Relaxed structures from a DFT study of randomly placed Si atoms on Ni sites in NiSi2 (Fm-3m); 5.8 per 100 lattice sites, or 17% of the Ni sites

They can include metastable forms, forms that only their symmetry keeps from distorting, and reference structures, such as a clean host or a free molecule. Many lattices were held, and may come from another functional. Learned potentials proposed many of the starting structures, and made any amorphous part.

A periodic cell (57 Ni and 150 Si atoms), relaxed in PBEsol with the lattice free:
207
Lattice="5.7036 -8.3489 8.1652 -10.8009 -7.955 -2.7304 8.397 -8.383 -10.8108" pbc="T T T"
Si -0.871 -15.16 -12.166
Ni 2.975 -13.547 -10.851
Ni 0.548 -16.477 -10.771
Si -2.372 -13.656 -10.843
Si 5.724 -11.026 -10.82
Si 4.106 -9.542 -9.593
Si 1.864 -17.942 -9.532
Si -0.865 -15.125 -9.494
Si 1.689 -14.892 -9.475
Si 4.372 -14.82 -9.479
Si 1.602 -12.196 -9.504
Si -0.749 -17.869 -9.425
Si -3.577 -15.156 -9.358
Si -1.139 -12.136 -9.405
Si 4.317 -12.308 -9.343
Si 7.302 -9.849 -9.34
Ni 0.247 -13.536 -8.163
Ni 0.605 -19.299 -8.107
Ni -2.089 -16.505 -8.103
Si 3.16 -16.447 -8.107
Si -5.252 -13.586 -8.12
Ni 2.951 -10.908 -8.078
Ni -2.603 -10.804 -8.093
Si 5.694 -8.388 -8.128
Ni 5.794 -13.657 -8.032
Ni 8.674 -11.205 -8.021
Si -3.644 -15.186 -6.951
Si 1.693 -14.861 -6.863
Si -1.129 -12.179 -6.86
Si -0.811 -17.942 -6.84
Si -0.919 -15.02 -6.774
Si -6.812 -12.028 -6.802
Si 1.517 -9.567 -6.765
Si 4.114 -6.928 -6.847
Si 1.917 -20.68 -6.734
Si 1.962 -18.059 -6.711
Si 4.601 -18.05 -6.745
Si 7.156 -15.15 -6.717
Si 4.495 -15.015 -6.664
Si 9.979 -12.602 -6.715
Si 7.21 -12.439 -6.653
Si 1.628 -12.263 -6.729
Si 4.399 -12.281 -6.735
Si -4.049 -12.013 -6.747
Si 7.299 -9.833 -6.724
Si -1.215 -9.519 -6.721
Si 4.28 -9.654 -6.637
Si -2.558 -13.594 -5.497
Si 0.555 -16.528 -5.42
Ni 5.778 -16.54 -5.438
Ni 8.557 -13.87 -5.372
Ni 3.047 -13.66 -5.409
Ni 0.199 -10.963 -5.387
Ni 5.791 -10.973 -5.356
Ni -5.457 -10.701 -5.443
Ni 2.853 -8.232 -5.38
Ni -2.626 -8.145 -5.407
Ni 3.271 -19.366 -5.338
Si -4.121 -12.152 -4.193
Si -1.158 -9.478 -4.158
Si 4.714 -20.636 -4.09
Si 7.176 -17.894 -4.097
Si 7.129 -15.171 -4.055
Si -1.011 -15.078 -4.089
Si 4.436 -15.136 -4.082
Si 7.173 -12.476 -4.076
Si 1.652 -12.331 -4.083
Si 4.244 -9.674 -4.114
Si -9.361 -9.387 -4.063
Si -4.087 -9.38 -4.099
Si -6.755 -9.336 -4.089
Si 1.436 -6.826 -4.074
Si -3.995 -6.727 -4.1
Si 1.765 -20.552 -3.976
Si 7.288 -20.608 -4.007
Si 1.9 -17.987 -3.981
Si 4.526 -17.892 -4.006
Si 9.856 -17.904 -4.022
Si -0.972 -17.813 -3.963
Si 12.76 -15.38 -3.977
Si 9.911 -15.251 -4.037
Si 1.839 -15.072 -3.988
Si 10.011 -12.653 -4.003
Si -0.964 -12.429 -4.018
Si 4.409 -12.342 -4.027
Si -6.693 -12.126 -4.042
Si 7.314 -9.84 -4.017
Si 1.527 -9.602 -4.024
Si -1.283 -6.795 -4.05
Si 1.36 -4.085 -4.032
Si -3.806 -14.963 -3.935
Si 4.039 -6.845 -3.938
Ni -5.264 -13.578 -2.752
Si -2.547 -10.937 -2.828
Ni 5.904 -19.213 -2.659
Ni 3.143 -16.512 -2.674
Ni 8.434 -16.514 -2.72
Ni -2.412 -16.358 -2.722
Ni 0.4 -13.809 -2.718
Ni 5.766 -13.784 -2.732
Ni 8.662 -11.264 -2.718
Ni 2.934 -10.978 -2.686
Ni -7.977 -10.762 -2.685
Si 5.623 -8.331 -2.68
Ni 0.119 -8.193 -2.72
Ni -10.693 -8.044 -2.72
Ni -5.385 -8.017 -2.722
Ni -2.648 -5.387 -2.742
Ni 2.704 -5.431 -2.666
Ni 0.363 -19.14 -2.627
Ni 11.334 -14.033 -2.614
Si 7.247 -9.834 -1.463
Si -3.966 -9.401 -1.462
Si -4.097 -3.945 -1.507
Si 1.8 -20.464 -1.368
Si -1.034 -17.733 -1.353
Si 12.788 -15.416 -1.434
Si -3.813 -14.957 -1.383
Si 1.759 -12.506 -1.358
Si 4.338 -12.458 -1.437
Si 7.229 -12.539 -1.369
Si -1 -12.404 -1.447
Si -6.571 -12.161 -1.389
Si 1.549 -9.52 -1.433
Si -1.204 -6.728 -1.442
Si -6.685 -6.634 -1.376
Si -4.102 -6.585 -1.396
Si 4.494 -17.852 -1.323
Si 7.212 -17.898 -1.263
Si 1.737 -17.797 -1.289
Si 1.747 -15.154 -1.342
Si 4.489 -15.173 -1.302
Si 7.119 -15.167 -1.344
Si 9.816 -15.242 -1.318
Si -1.01 -15.081 -1.339
Si 9.941 -12.601 -1.312
Si -3.855 -12.334 -1.332
Si -6.579 -9.463 -1.338
Si -1.158 -9.525 -1.279
Si -9.265 -9.388 -1.347
Si 1.433 -6.848 -1.303
Si 4.045 -6.849 -1.331
Si -1.221 -4.136 -1.348
Si 1.403 -4.075 -1.329
Si 4.126 -9.587 -1.217
Ni 0.344 -16.427 0.013
Ni 8.508 -13.87 0.046
Ni 3.118 -13.832 0.031
Ni -2.388 -13.649 -0.049
Si 5.703 -11.068 0.006
Ni -5.116 -10.878 -0.045
Ni 0.135 -5.49 0.039
Ni 5.847 -16.548 0.069
Si 0.377 -11.038 0.057
Ni 2.755 -8.21 0.075
Si -2.649 -7.984 0.07
Si -1.027 -15.038 1.322
Si -3.766 -12.289 1.311
Si 1.695 -17.762 1.368
Si -1.067 -17.702 1.365
Si 4.46 -15.175 1.391
Si 7.161 -15.202 1.446
Si 1.722 -15.125 1.398
Si -3.759 -14.97 1.363
Si 1.784 -12.467 1.437
Si 7.144 -12.529 1.397
Si 9.759 -12.456 1.444
Si -1.06 -12.413 1.434
Si -6.456 -12.247 1.354
Si -3.799 -9.65 1.429
Si 4.197 -9.572 1.401
Si -1.1 -9.512 1.402
Si 4.229 -6.941 1.408
Si 1.487 -6.827 1.409
Si 1.544 -4.199 1.409
Si -1.13 -4.09 1.412
Si 4.349 -12.452 1.507
Si 7.051 -9.662 1.456
Si -1.172 -6.712 1.534
Si 1.579 -9.538 1.566
Ni -2.401 -16.332 2.694
Ni 0.343 -13.752 2.731
Ni -5.108 -13.609 2.712
Ni 8.365 -11.061 2.743
Ni -2.389 -10.99 2.699
Ni 5.632 -8.301 2.738
Ni 2.926 -5.554 2.74
Ni 5.781 -13.825 2.772
Ni 2.981 -10.98 2.81
Ni 0.16 -8.139 2.813
Si -3.733 -14.98 4.054
Si -1.03 -15.034 4.083
Si 4.394 -12.384 4.088
Si -3.743 -12.325 4.1
Si -1.033 -12.335 4.054
Si 1.628 -12.34 4.119
Si 7.019 -9.694 4.079
Si 1.573 -9.567 4.106
Si -1.16 -9.542 4.111
Si 1.57 -6.864 4.148
Si 4.281 -6.942 4.079
Si 4.33 -9.658 4.156
Ni -2.349 -13.673 5.423
Ni 0.19 -10.908 5.408
Ni 5.748 -11.058 5.461
Ni 2.935 -8.25 5.488
Si 4.408 -9.62 6.725

A periodic cell (57 Ni and 150 Si atoms), relaxed in PBEsol with the lattice free:
207
Lattice="8.0562 7.9443 -5.3992 -11.0095 8.4296 -2.3918 -0.3763 8.5748 13.855" pbc="T T T"
Si -1.458 14.909 -6.464
Si -4.386 15.09 -6.312
Ni -0.16 10.915 -5.143
Ni -2.916 13.781 -5.042
Si 4.02 6.701 -4.03
Si 6.701 9.333 -3.937
Si 1.261 9.485 -3.948
Si 3.824 12.287 -3.87
Si 3.876 9.426 -3.844
Si -4.22 9.637 -3.824
Si -1.537 9.591 -3.82
Si -1.533 12.32 -3.784
Si 1.126 12.303 -3.791
Si 1.121 15.032 -3.78
Si -6.953 9.768 -3.697
Si -6.977 12.422 -3.74
Si -4.285 12.403 -3.724
Si -4.287 15.124 -3.688
Si -1.624 15.118 -3.664
Ni 2.675 5.382 -2.653
Ni -0.063 8.132 -2.587
Ni 5.297 8.066 -2.573
Ni -5.61 8.306 -2.491
Ni 2.569 10.853 -2.549
Ni -2.914 11.006 -2.43
Ni -8.352 11.094 -2.359
Ni -0.24 13.713 -2.402
Ni -5.64 13.772 -2.375
Ni -2.995 16.502 -2.308
Si -1.354 4.088 -1.421
Si 1.321 4.02 -1.333
Si 1.312 6.722 -1.308
Si -1.419 6.767 -1.256
Si -4.189 6.875 -1.278
Si -1.454 9.515 -1.322
Si -4.273 4.334 -1.19
Si 3.97 6.725 -1.246
Si 6.606 9.441 -1.189
Si 1.285 9.467 -1.225
Si 3.95 9.451 -1.229
Si 3.9 12.229 -1.189
Si 1.237 12.271 -1.245
Si -6.971 7.034 -1.089
Si -6.945 9.724 -1.067
Si -4.38 9.774 -1.072
Si -4.3 12.402 -1.06
Si -1.717 12.495 -1.06
Si -7.007 12.451 -1.029
Si -1.614 15.104 -1.022
Si 1.071 15.064 -1.034
Si -4.406 15.217 -0.97
Si -4.38 17.872 -0.959
Si -9.703 9.86 -0.916
Si -1.715 17.831 -0.888
Ni -0.029 5.319 0.01
Si -2.832 2.847 0.084
Ni 2.611 8.075 0.124
Ni 2.553 13.597 0.145
Ni -5.611 5.709 0.234
Si -2.889 8.328 0.211
Ni 5.217 10.85 0.159
Si -0.26 10.974 0.185
Ni -8.319 8.452 0.311
Ni -5.684 11.147 0.345
Ni -8.315 13.775 0.305
Ni -3.077 13.846 0.326
Ni -0.31 16.447 0.401
Ni -5.768 16.584 0.399
Ni -3.117 19.2 0.493
Si -1.34 6.744 1.344
Si 1.325 4.016 1.374
Si 1.282 6.672 1.38
Si 4.023 6.716 1.382
Si 1.327 9.545 1.406
Si -1.418 4.197 1.524
Si 3.86 9.54 1.531
Si 3.848 12.21 1.531
Si 1.172 14.976 1.486
Si 1.16 12.379 1.599
Si 3.74 14.953 1.644
Si -4.316 7.041 1.664
Si -9.679 9.815 1.705
Si -7.018 9.794 1.729
Si 6.454 12.172 1.667
Si -9.654 12.48 1.703
Si -7.009 12.484 1.728
Si -1.744 12.489 1.65
Si -4.437 12.58 1.747
Si -7.086 15.195 1.708
Si -4.414 15.211 1.718
Si -1.826 15.269 1.721
Si -4.356 9.901 1.767
Si -1.843 9.942 1.809
Si -1.733 17.863 1.781
Si 0.842 17.965 1.79
Si -1.87 20.655 1.826
Si -4.54 17.978 1.862
Ni -0.079 2.787 2.812
Ni -2.78 5.62 2.811
Si -0.205 8.36 2.807
Ni 2.424 10.969 2.935
Ni 5.099 13.61 2.953
Ni -5.605 8.452 3.069
Ni -8.349 11.144 3.104
Ni -5.764 13.919 3.122
Si -0.342 13.895 3.079
Si 2.299 16.506 3.104
Ni -3.143 16.565 3.128
Ni -3.109 11.351 3.198
Ni -0.482 19.319 3.155
Ni -3.258 22.041 3.171
Si 1.303 6.739 3.939
Si -1.482 4.135 4.107
Si 3.903 9.588 4.134
Si -1.562 6.949 4.248
Si -4.173 6.954 4.189
Si 6.49 12.191 4.235
Si -1.595 10.003 4.35
Si 3.799 14.982 4.339
Si 6.371 15.073 4.316
Si -7.008 9.809 4.442
Si 0.906 9.939 4.437
Si 1.113 12.426 4.361
Si 3.699 12.37 4.361
Si -4.48 9.986 4.462
Si -9.719 12.462 4.515
Si -7.149 12.624 4.479
Si -4.459 12.668 4.548
Si -7.111 15.293 4.48
Si -4.533 17.969 4.451
Si -1.855 17.985 4.527
Si -1.801 20.719 4.48
Si -1.871 12.719 4.601
Si -1.831 15.328 4.602
Si 0.875 15.313 4.646
Si -4.544 15.357 4.551
Si 0.859 18.038 4.584
Si -4.726 20.89 4.627
Si -7.343 18.242 4.697
Si 2.412 8.301 5.534
Si -0.087 5.487 5.573
Ni 5.068 10.987 5.636
Si -2.962 8.512 5.685
Ni 2.345 13.838 5.739
Ni 4.999 16.479 5.666
Ni -0.43 11.38 5.834
Ni -8.546 14 5.817
Ni -5.824 11.318 5.86
Ni -5.904 16.762 5.902
Ni 2.196 19.376 5.943
Ni -3.226 14.064 5.972
Ni -0.467 16.679 5.954
Si -3.273 19.481 5.99
Ni -0.541 22.073 5.963
Si 6.381 15.031 6.897
Si -1.56 6.972 7.02
Si 3.726 12.468 7.034
Si 1.028 7.075 7.076
Si 1.002 9.931 7.052
Si -4.367 10.029 7.127
Si 3.608 15.251 7.128
Si 3.602 17.848 7.061
Si -1.73 10.019 7.201
Si -7.177 12.678 7.197
Si -1.775 12.703 7.209
Si 0.941 12.659 7.189
Si -7.193 15.321 7.189
Si 0.984 15.274 7.176
Si -9.95 15.37 7.181
Si -7.215 18.276 7.237
Si -4.533 12.691 7.272
Si -4.547 15.432 7.279
Si -1.871 15.412 7.313
Si -1.777 18.051 7.316
Si 0.83 18.089 7.325
Si 0.826 20.764 7.305
Si -4.692 18.158 7.417
Si -4.677 21.019 7.446
Si -1.94 20.916 7.471
Ni -0.34 8.498 8.364
Ni 5.003 13.93 8.43
Ni 2.342 11.267 8.464
Ni -0.418 14.033 8.549
Ni 2.271 16.66 8.536
Ni -3.113 11.35 8.561
Ni -5.87 14.026 8.618
Si -8.586 16.843 8.594
Ni -3.24 16.804 8.67
Ni -6.015 19.63 8.759
Si 0.904 9.948 9.739
Si -1.704 9.882 9.751
Si 0.979 12.63 9.804
Si 3.652 12.613 9.833
Si -4.479 10.083 9.947
Si -4.489 12.692 9.915
Si -1.801 12.712 9.881
Si -1.805 15.394 9.897
Si 0.913 15.359 9.916
Si -7.245 12.747 9.994
Si -9.984 15.387 9.985
Si -7.183 15.394 10.001
Si -4.593 15.468 9.992
Ni -0.407 11.285 11.116
Ni -3.182 14.061 11.234
Si -11.331 16.941 11.402
Si -1.805 9.96 12.444
Si 1.042 9.956 12.385

A periodic cell (57 Ni and 150 Si atoms), relaxed in PBEsol with the lattice free:
207
Lattice="-2.6273 -13.5841 -0.2775 -10.7539 2.597 -7.9914 5.7223 -3.0939 -13.932" pbc="T T T"
Ni -5.025 -0.503 -21.896
Si -6.418 -12.633 -20.827
Si -6.305 -10.007 -20.701
Si -6.331 -7.243 -20.672
Si -3.683 -1.95 -20.658
Si -6.346 -4.526 -20.649
Si -4.979 -14.05 -19.524
Ni -7.753 -11.377 -19.386
Ni -5.058 -8.61 -19.264
Ni -2.423 -5.769 -19.176
Ni -5.123 -3.162 -19.218
Si -3.56 -12.529 -18.171
Si -9.221 -12.693 -18.072
Si -3.54 -9.92 -18.095
Si -6.524 -12.767 -18.018
Si -6.544 -9.872 -18.024
Si -0.985 -7.143 -17.962
Si -6.419 -7.248 -17.924
Si -3.78 -7.167 -17.892
Si -6.488 -4.505 -17.878
Si -1.078 -4.396 -17.88
Si -3.797 -4.484 -17.847
Si -6.532 -1.87 -17.836
Si -3.921 -1.788 -17.783
Si -0.993 -1.8 -17.794
Ni -2.331 -13.942 -16.777
Ni 0.371 -11.208 -16.686
Ni -2.315 -8.526 -16.673
Si -5.113 -11.261 -16.644
Ni -7.903 -8.544 -16.591
Ni 0.356 -5.765 -16.642
Ni -5.169 -5.849 -16.506
Ni -7.936 -3.212 -16.519
Ni -2.474 -3.079 -16.495
Ni -5.31 -0.476 -16.416
Si -0.936 -15.352 -15.538
Si 1.78 -12.611 -15.452
Si -9.187 -12.631 -15.363
Si -0.991 -12.59 -15.414
Si 1.734 -9.851 -15.361
Si -6.634 -12.679 -15.293
Si -3.648 -12.676 -15.344
Si -9.258 -9.959 -15.282
Si -0.973 -9.889 -15.339
Si -3.691 -9.803 -15.273
Si -3.727 -7.219 -15.284
Si -0.988 -7.167 -15.318
Si 1.715 -7.123 -15.311
Si -1.045 -4.471 -15.277
Si 1.689 -4.413 -15.291
Si -6.551 -9.874 -15.209
Si -9.124 -7.185 -15.171
Si -6.562 -7.152 -15.182
Si -6.545 -4.508 -15.153
Si -3.825 -4.469 -15.183
Si -1.128 -1.706 -15.175
Si -6.635 -1.842 -15.105
Si -3.85 -1.772 -15.129
Ni 0.387 -14.037 -14.19
Ni -5.137 -13.955 -14.07
Ni 3.16 -11.235 -14.112
Ni -2.37 -11.261 -14.014
Ni 0.379 -8.512 -13.982
Ni -2.371 -5.873 -13.971
Ni 3.03 -5.755 -13.962
Ni 0.294 -3.106 -13.957
Ni -7.904 -11.291 -13.912
Ni -5.129 -8.528 -13.918
Ni -5.189 -3.139 -13.797
Ni -7.956 -5.746 -13.725
Si -8.007 -0.274 -13.573
Si 1.789 -12.702 -12.898
Si 1.703 -15.372 -12.794
Si -1.031 -12.759 -12.821
Si -3.782 -12.608 -12.7
Si -1.078 -9.835 -12.712
Si 1.845 -9.847 -12.748
Si -6.433 -12.614 -12.626
Si -6.444 -9.968 -12.597
Si -3.724 -9.921 -12.626
Si -3.755 -7.183 -12.591
Si -1.011 -7.199 -12.625
Si -6.425 -7.117 -12.587
Si 1.693 -7.129 -12.629
Si -3.743 -4.528 -12.618
Si -1.059 -4.481 -12.629
Si 1.654 -4.454 -12.604
Si 4.312 -4.407 -12.559
Si -1.083 -1.787 -12.593
Si 1.605 -1.774 -12.559
Si -9.154 -9.942 -12.486
Si -3.873 -1.712 -12.46
Si -9.262 -12.452 -12.356
Si -6.573 -4.397 -12.411
Si -9.24 -4.274 -12.271
Si -6.449 -1.745 -12.34
Si -9.392 -6.824 -12.217
Si -9.381 -1.547 -12.061
Ni -2.41 -14.064 -11.509
Si 0.404 -11.323 -11.498
Ni -2.383 -8.565 -11.271
Ni 3.086 -8.484 -11.346
Ni 0.31 -5.809 -11.277
Ni -2.422 -3.152 -11.311
Ni -5.047 -11.248 -11.248
Ni -5.085 -5.815 -11.241
Ni 2.913 -3.104 -11.189
Si -7.836 -8.433 -11.105
Ni -5.166 -0.302 -10.958
Ni -10.588 -10.992 -10.931
Ni -7.858 -2.959 -10.931
Ni -10.644 -5.468 -10.786
Si -3.656 -12.66 -10.068
Si -1.196 -12.607 -10.061
Si 1.67 -12.661 -9.961
Si -0.975 -9.91 -9.983
Si 1.617 -9.715 -9.961
Si 1.668 -7.178 -9.977
Si -1.162 -7.053 -9.979
Si -6.582 -12.398 -9.898
Si -3.845 -9.727 -9.865
Si -3.731 -7.163 -9.917
Si -6.377 -4.378 -9.854
Si -1.024 -4.404 -9.924
Si -3.872 -4.317 -9.942
Si -3.69 -1.74 -9.876
Si -1.18 -1.728 -9.871
Si -9.146 -12.432 -9.752
Si -6.315 -9.808 -9.762
Si 1.507 -4.377 -9.804
Si 1.538 -1.774 -9.809
Si -6.457 -6.944 -9.697
Si -11.966 -9.643 -9.565
Si -9.322 -9.644 -9.558
Si -9.294 -6.967 -9.572
Si -6.66 -1.457 -9.579
Si -9.36 -4.055 -9.508
Si -9.253 -1.514 -9.474
Si -9.36 1.26 -9.348
Ni 0.155 -13.919 -8.719
Ni -7.773 -10.996 -8.413
Si -2.506 -11.016 -8.351
Ni -5.093 -8.263 -8.358
Si -2.529 -5.581 -8.386
Ni 0.074 -2.972 -8.38
Si 0.08 -8.326 -8.342
Ni -10.66 -8.27 -8.164
Si -7.916 -5.432 -8.182
Si -5.208 -2.834 -8.248
Si -2.564 -0.163 -8.206
Ni -10.676 -2.762 -8.066
Ni -7.944 -0.154 -8.117
Si -1.05 -12.56 -7.213
Si 1.482 -4.377 -7.133
Si -9.13 -9.603 -6.99
Si -6.559 -9.524 -6.996
Si 1.315 -1.49 -6.985
Si -6.575 -12.228 -6.859
Si -4.037 -12.194 -6.866
Si -6.468 -6.896 -6.922
Si 1.434 -6.881 -6.927
Si -3.936 -9.468 -6.783
Si -9.431 -6.816 -6.779
Si -4.008 -6.756 -6.818
Si -1.244 -6.83 -6.755
Si -1.29 -4.074 -6.802
Si -1.163 -1.522 -6.835
Si -6.614 1.292 -6.821
Si -1.431 -9.418 -6.742
Si -3.874 -4.13 -6.728
Si -9.421 -1.374 -6.678
Si -9.423 -4.096 -6.618
Si -6.747 -3.945 -6.635
Si -6.702 -1.383 -6.6
Si -4.089 -1.308 -6.635
Ni -2.569 -13.59 -5.73
Si 0.136 -10.975 -5.681
Ni -7.885 -8.135 -5.616
Ni -5.31 -10.802 -5.476
Ni 0.098 -5.467 -5.501
Ni -2.706 -8.01 -5.376
Ni -5.36 -5.36 -5.437
Ni -2.629 -2.667 -5.418
Ni -5.385 0.038 -5.254
Si -3.894 -12.222 -4.28
Si -1.291 -12.275 -4.234
Si -6.677 -12.175 -4.203
Si -6.645 -9.471 -4.163
Si -4.009 -9.45 -4.112
Si -1.278 -9.386 -4.122
Si -6.676 -6.755 -4.131
Si -4.028 -6.693 -4.058
Si -1.29 -6.699 -4.074
Si -4.015 -3.995 -4.071
Si -1.252 -4.048 -4.117
Si -1.291 -1.326 -4.058
Si -3.973 -1.341 -4.02
Si 1.407 -1.325 -4.05
Ni -2.582 -10.855 -2.885
Ni -2.65 -5.345 -2.742
Ni 0.065 -2.719 -2.711
Ni -2.638 0.01 -2.698
Si -3.955 -12.236 -1.59
Si -1.243 -9.487 -1.501
Si -1.244 -6.725 -1.449
Si -1.321 -4.008 -1.368
Si -1.291 -1.354 -1.369
